Relaxed structures: Fm-3m Cu(100) on Pm-3m Ti3AlC(100)

5 cells of Cu(100) on 2 of Ti3AlC(100), with [031] along [011]; the film is strained by +4.3% and +4.3% in the plane and −6.6% along its normal. The learned potential PET-MAD placed the film on the substrate, for up to three pairs of terminations. DFT then relaxed up to 6 Å on each side of the interface, with the rest of the substrate held and the rest of the film rigid, and the same atoms of each slab alone.

The strained slab of Fm-3m Cu(100) alone (Cu35), relaxed in r2SCAN+rVV10:
35
Lattice="4.163 4.163 0 -4.163 4.163 0 0 0 23.04" pbc="T T F"
Cu 2.068 2.103 6.586
Cu -0.43 2.936 6.586
Cu -2.928 3.768 6.586
Cu 2.9 4.601 6.586
Cu 0.403 5.433 6.586
Cu 0.403 1.271 8.193
Cu -2.095 2.103 8.193
Cu 1.235 3.768 8.193
Cu -1.262 4.601 8.193
Cu -0.43 7.099 8.193
Cu 2.068 2.103 9.859
Cu -0.43 2.936 9.859
Cu -2.928 3.768 9.859
Cu 2.901 4.601 9.859
Cu 0.403 5.434 9.859
Cu 0.403 1.271 11.518
Cu -2.095 2.103 11.518
Cu 1.236 3.768 11.518
Cu -1.262 4.601 11.518
Cu -0.43 7.099 11.518
Cu 2.068 2.103 13.153
Cu -0.43 2.936 13.153
Cu -2.928 3.769 13.153
Cu 2.9 4.601 13.153
Cu 0.403 5.434 13.153
Cu 0.401 1.27 14.824
Cu -2.096 2.102 14.824
Cu 1.234 3.767 14.824
Cu -1.264 4.6 14.824
Cu -0.431 7.098 14.824
Cu 2.067 2.102 16.429
Cu -0.431 2.934 16.429
Cu -2.929 3.767 16.429
Cu 2.9 4.599 16.429
Cu 0.402 5.432 16.429

The interface (Al6C6Cu35Ti18), relaxed in r2SCAN+rVV10:
65
Lattice="4.163 4.163 0 -4.163 4.163 0 0 0 35.84" pbc="T T F"
C -2.082 6.243 6.761
C 2.081 6.243 6.761
Ti -0.001 2.081 7.049
Ti -2.083 4.161 7.048
Ti 2.08 4.161 7.048
Ti 0 6.244 7.049
Al -0.001 0.001 8.948
Al -0.001 4.164 8.948
Ti 2.08 2.081 8.978
Ti 2.08 6.244 8.978
Ti -0.004 2.078 11.044
C 2.078 2.08 11.033
Ti -2.08 4.162 11.045
Ti 2.083 4.162 11.045
Ti -0.004 6.241 11.044
C 2.078 6.243 11.033
Ti -2.071 2.076 13.111
Ti 2.069 2.082 13.112
Al -0.007 4.165 13.101
Al 0.005 8.32 13.101
Ti 2.079 4.161 15.14
Ti 0 2.078 15.178
C 2.083 2.084 15.201
Ti -2.08 4.161 15.156
Ti -0.001 6.244 15.179
C 2.079 6.238 15.2
Al -0.201 4.136 17.19
Al -3.961 4.186 17.188
Ti 2.115 2.359 17.281
Ti 2.049 5.964 17.28
Cu 0.003 2.078 18.997
Cu 3.288 3.737 19.299
Cu 0.891 4.578 19.297
Cu -2.575 3.046 19.354
Cu -1.571 5.276 19.352
Cu 1.652 2.857 20.889
Cu 2.526 5.461 20.889
Cu 0.009 6.24 20.948
Cu -0.771 3.658 20.953
Cu -3.376 4.662 20.953
Cu 0.008 2.078 22.633
Cu -2.504 2.93 22.576
Cu 3.316 3.753 22.561
Cu 0.863 4.566 22.562
Cu -1.642 5.39 22.576
Cu 1.673 2.911 24.244
Cu -0.824 3.743 24.244
Cu -3.322 4.576 24.244
Cu 2.506 5.408 24.244
Cu 0.008 6.241 24.244
Cu 0.008 2.078 25.879
Cu -2.49 2.911 25.879
Cu 3.338 3.743 25.879
Cu 0.84 4.576 25.879
Cu -1.658 5.408 25.879
Cu 1.672 2.909 27.551
Cu -0.826 3.742 27.551
Cu -3.324 4.575 27.551
Cu 2.504 5.407 27.551
Cu 0.006 6.24 27.551
Cu 0.007 2.076 29.155
Cu -2.491 2.909 29.155
Cu 3.337 3.741 29.155
Cu 0.839 4.574 29.155
Cu -1.658 5.407 29.155
